Relaxed crystal structures

C5H4O2N4 (P-1), relaxed in r2SCAN+rVV10:
{"group": "P-1", "cell": {"a": 7.325, "b": 7.868, "c": 11.419, "alpha": 76.69, "beta": 79.87, "gamma": 80.08}, "sites": [["C", "2i", 0.0077, 0.2736, 0.4912], ["C", "2i", 0.0028, 0.213, 0.8272], ["C", "2i", 0.141, 0.2225, 0.397], ["C", "2i", 0.1439, 0.072, 0.8228], ["C", "2i", 0.1417, 0.8892, 0.8575], ["C", "2i", 0.2516, 0.3258, 0.747], ["C", "2i", 0.277, 0.0765, 0.395], ["C", "2i", 0.3009, 0.2287, 0.2141], ["C", "2i", 0.3655, 0.2932, 0.084], ["C", "2i", 0.381, 0.4536, 0.6844], ["H", "2i", 0.0768, 0.4362, 0.2493], ["H", "2i", 0.2509, 0.3715, 0.0379], ["H", "2i", 0.3545, 0.5668, 0.728], ["H", "2i", 0.3554, 0.5023, 0.5901], ["H", "2i", 0.4258, 0.1824, 0.0411], ["H", "2i", 0.4319, 0.0763, 0.7499], ["H", "2i", 0.4742, 0.3767, 0.0743], ["H", "2i", 0.4735, 0.6059, 0.316], ["O", "2i", 0.214, 0.94, 0.5924], ["O", "2i", 0.2372, 0.9428, 0.0873], ["O", "2i", 0.2989, 0.6579, 0.1441], ["O", "2i", 0.452, 0.8253, 0.4786], ["N", "2i", 0.0695, 0.3674, 0.7816], ["N", "2i", 0.1046, 0.6838, 0.4322], ["N", "2i", 0.1598, 0.3164, 0.2804], ["N", "2i", 0.1414, 0.7382, 0.8864], ["N", "2i", 0.1904, 0.7958, 0.1321], ["N", "2i", 0.301, 0.1483, 0.7719], ["N", "2i", 0.317, 0.9382, 0.4949], ["N", "2i", 0.3745, 0.0812, 0.2831]]}
